Relaxed surfaces of ZrMoN (P4/nmm)

Miller indices refer to the conventional cell with roughly a = 3.2 Å, c = 7.7 Å. A slab's termination, or an adsorbate's site, needn't be the most stable one. Unless it was free, the lattice is the bulk crystal's, which may come from another functional.

A (001) slab (4 Mo, 4 N and 4 Zr atoms), relaxed in LDA:
12
Lattice="3.1792 0 0 0 3.1792 0 0 0 28.2671" pbc="T T F"
N 0.795 0.795 7.468
Zr 2.384 2.384 7.706
Mo 0.795 0.795 9.634
Mo 2.384 2.384 10.939
Zr 0.795 0.795 12.95
N 2.384 2.384 13.084
N 0.795 0.795 15.183
Zr 2.384 2.384 15.317
Mo 0.795 0.795 17.329
Mo 2.384 2.384 18.633
Zr 0.795 0.795 20.561
N 2.384 2.384 20.799

A (110) slab (10 Mo, 10 N and 10 Zr atoms), relaxed in LDA:
30
Lattice="4.496 0 0 0 7.6814 0 0 0 23.992" pbc="T T F"
N 2.248 1.081 7.417
N 0 6.601 7.417
Zr 0 1.095 7.584
Mo 2.248 3.166 7.629
Mo 0 4.515 7.629
Zr 2.248 6.586 7.584
N 0 1.035 9.735
Mo 0 3.185 9.744
Mo 2.248 4.496 9.744
N 2.248 6.646 9.735
Zr 2.248 1.214 9.766
Zr 0 6.468 9.766
N 2.248 1.042 11.996
Zr 0 1.179 11.996
Mo 2.248 3.186 11.996
Mo 0 4.496 11.996
Zr 2.248 6.502 11.996
N 0 6.639 11.996
Zr 2.248 1.214 14.226
Mo 0 3.185 14.248
Mo 2.248 4.496 14.248
Zr 0 6.468 14.226
N 0 1.035 14.257
N 2.248 6.646 14.257
Zr 0 1.095 16.408
Mo 2.248 3.166 16.363
Mo 0 4.515 16.363
Zr 2.248 6.586 16.408
N 2.248 1.081 16.575
N 0 6.601 16.575
